Relaxed structures: Pm-3m MgAg(100) on Fm-3m Au(100)

4 cells of MgAg(100) on 5 of Au(100), with [001] along [01-3]; the film is strained by −1.1% and −1.1% in the plane and +1.8% along its normal. The learned potential PET-MAD placed the film on the substrate, for up to three pairs of terminations. DFT then relaxed up to 6 Å on each side of the interface, with the rest of the substrate held and the rest of the film rigid, and the same atoms of each slab alone.

The interface (16 Ag, 30 Au and 16 Mg atoms), relaxed in r2SCAN+rVV10:
62
Lattice="2.9074 5.8147 0 -5.8147 2.9074 0 0 0 38.4" pbc="T T F"
Au -1.451 1.448 7.162
Au -4.358 4.355 7.162
Au -1.451 4.355 7.162
Au 1.456 4.355 7.162
Au -1.451 7.262 7.162
Au -2.906 2.9 9.199
Au 0.001 2.9 9.199
Au -2.906 5.807 9.199
Au 0.001 5.807 9.199
Au -2.906 8.715 9.199
Au -1.447 1.457 11.267
Au -4.354 4.364 11.267
Au -1.447 4.364 11.267
Au 1.46 4.364 11.267
Au -1.447 7.271 11.267
Au -5.803 2.91 13.29
Au -2.885 2.897 13.319
Au 0.025 2.924 13.319
Au -2.912 5.806 13.319
Au -0.003 5.833 13.318
Au -1.442 4.369 15.336
Au -1.388 1.438 15.357
Au -4.363 4.309 15.364
Au 1.486 4.416 15.362
Au -1.494 7.287 15.369
Au -2.843 2.851 17.394
Au 0.068 2.948 17.383
Au -2.953 5.775 17.405
Au -0.017 5.872 17.395
Au -5.776 2.907 17.905
Mg 0.976 4.578 19.439
Mg -1.187 1.962 19.454
Mg -3.799 4.111 19.475
Mg -1.656 6.735 19.463
Ag -5.782 2.9 21.21
Ag -1.407 4.352 21.258
Ag -2.875 1.467 21.486
Ag -4.328 5.822 21.486
Mg -0.683 2.174 22.99
Mg -3.604 3.633 22.99
Mg 0.767 5.1 22.988
Mg -2.15 6.544 22.988
Ag -2.871 1.455 24.686
Ag -5.778 2.909 24.686
Ag -1.417 4.363 24.686
Ag -4.324 5.816 24.686
Mg -0.69 2.182 26.358
Mg -3.598 3.636 26.358
Mg 0.763 5.09 26.358
Mg -2.144 6.543 26.358
Ag -2.872 1.457 28.001
Ag -5.779 2.91 28.001
Ag -1.418 4.364 28.001
Ag -4.326 5.818 28.001
Mg -0.691 2.181 29.69
Mg -3.599 3.635 29.69
Mg 0.762 5.089 29.69
Mg -2.145 6.542 29.69
Ag -2.872 1.455 31.277
Ag -5.779 2.909 31.277
Ag -1.418 4.362 31.277
Ag -4.325 5.816 31.277

The strained slab of Pm-3m MgAg(100) alone (16 Ag and 16 Mg atoms), relaxed in r2SCAN+rVV10:
32
Lattice="2.9074 5.8147 0 -5.8147 2.9074 0 0 0 25.6" pbc="T T F"
Mg -0.684 2.182 6.911
Mg -3.592 3.635 6.912
Mg 0.769 5.089 6.911
Mg -2.137 6.543 6.912
Ag -2.864 1.455 8.507
Ag -5.773 2.909 8.506
Ag -1.411 4.362 8.506
Ag -4.318 5.816 8.506
Mg -0.684 2.182 10.252
Mg -3.592 3.635 10.252
Mg 0.769 5.089 10.252
Mg -2.138 6.543 10.252
Ag -2.865 1.455 11.958
Ag -5.772 2.909 11.958
Ag -1.411 4.362 11.958
Ag -4.318 5.816 11.958
Mg -0.684 2.182 13.63
Mg -3.592 3.635 13.63
Mg 0.769 5.089 13.63
Mg -2.138 6.543 13.63
Ag -2.866 1.456 15.273
Ag -5.773 2.91 15.273
Ag -1.412 4.364 15.273
Ag -4.32 5.817 15.273
Mg -0.685 2.181 16.962
Mg -3.593 3.635 16.962
Mg 0.768 5.088 16.962
Mg -2.139 6.542 16.962
Ag -2.866 1.455 18.549
Ag -5.773 2.909 18.549
Ag -1.412 4.362 18.549
Ag -4.319 5.816 18.549

The interface (16 Ag, 30 Au and 16 Mg atoms), relaxed in r2SCAN+rVV10:
62
Lattice="2.9074 5.8147 0 -5.8147 2.9074 0 0 0 38.4" pbc="T T F"
Au -1.451 1.448 7.228
Au -4.358 4.355 7.228
Au -1.451 4.355 7.228
Au 1.456 4.355 7.228
Au -1.451 7.262 7.228
Au -2.906 2.9 9.264
Au 0.001 2.9 9.264
Au -2.906 5.807 9.264
Au 0.001 5.807 9.264
Au -2.906 8.715 9.264
Au -1.447 1.457 11.332
Au -4.354 4.364 11.332
Au -1.447 4.364 11.332
Au 1.46 4.364 11.332
Au -1.447 7.271 11.332
Au -2.884 2.926 13.391
Au -0.005 2.905 13.394
Au -2.914 5.835 13.395
Au 0.005 5.824 13.364
Au -2.893 8.714 13.39
Au -4.357 4.361 15.393
Au -1.41 4.414 15.446
Au -1.409 7.252 15.444
Au -1.48 1.421 15.454
Au 1.412 4.415 15.456
Au -0.07 2.74 17.472
Au -5.624 2.814 17.496
Au -2.786 3.101 17.48
Au -3.079 5.912 17.453
Au -0.04 5.867 17.66
Ag -1.009 0.946 19.63
Ag 0.828 3.975 19.645
Ag -3.775 2.033 19.692
Ag -1.971 5.087 19.709
Mg -4.401 4.459 21.025
Mg -1.47 2.996 21.302
Mg -2.944 7.375 21.314
Mg -0.007 5.906 21.452
Ag -0.684 0.86 22.946
Ag -3.689 2.342 22.924
Ag 0.733 3.662 22.939
Ag -2.268 5.15 22.917
Mg -1.476 3.004 24.636
Mg -4.383 4.457 24.636
Mg -0.022 5.911 24.636
Mg -2.929 7.365 24.636
Ag -0.749 0.823 26.308
Ag -3.656 2.277 26.308
Ag 0.705 3.731 26.308
Ag -2.203 5.184 26.308
Mg -1.476 3.003 27.937
Mg -4.383 4.456 27.937
Mg -0.022 5.91 27.937
Mg -2.929 7.364 27.937
Ag -0.749 0.824 29.626
Ag -3.656 2.278 29.626
Ag 0.705 3.731 29.626
Ag -2.203 5.185 29.626
Mg -1.476 3.003 31.204
Mg -4.383 4.457 31.204
Mg -0.022 5.911 31.204
Mg -2.93 7.364 31.204

The strained slab of Pm-3m MgAg(100) alone (16 Ag and 16 Mg atoms), relaxed in r2SCAN+rVV10:
32
Lattice="2.9074 5.8147 0 -5.8147 2.9074 0 0 0 25.6" pbc="T T F"
Ag -0.75 0.825 7
Ag -3.657 2.279 7
Ag 0.704 3.733 7
Ag -2.204 5.186 7
Mg -1.477 3.006 8.584
Mg -4.384 4.459 8.584
Mg -0.023 5.913 8.584
Mg -2.931 7.367 8.584
Ag -0.75 0.825 10.317
Ag -3.658 2.279 10.317
Ag 0.703 3.733 10.317
Ag -2.204 5.186 10.317
Mg -1.477 3.006 11.975
Mg -4.384 4.459 11.975
Mg -0.023 5.913 11.975
Mg -2.931 7.367 11.975
Ag -0.75 0.825 13.647
Ag -3.658 2.279 13.647
Ag 0.704 3.733 13.647
Ag -2.204 5.186 13.647
Mg -1.477 3.005 15.277
Mg -4.384 4.458 15.277
Mg -0.023 5.912 15.277
Mg -2.931 7.366 15.277
Ag -0.75 0.826 16.966
Ag -3.658 2.28 16.966
Ag 0.704 3.733 16.966
Ag -2.204 5.187 16.966
Mg -1.477 3.005 18.543
Mg -4.385 4.459 18.543
Mg -0.023 5.913 18.543
Mg -2.931 7.366 18.543
